Relaxed crystal structures

PrVGe3 (P63/mmc), relaxed in r2SCAN:
{"group": "P6_3/mmc", "cell": {"a": 6.234, "c": 5.775}, "sites": [["Pr", "2c", "1/3", "2/3", 0.25], ["V", "2a", 0, 0, 0], ["Ge", "6h", 0.803, 0.606, 0.25]]}
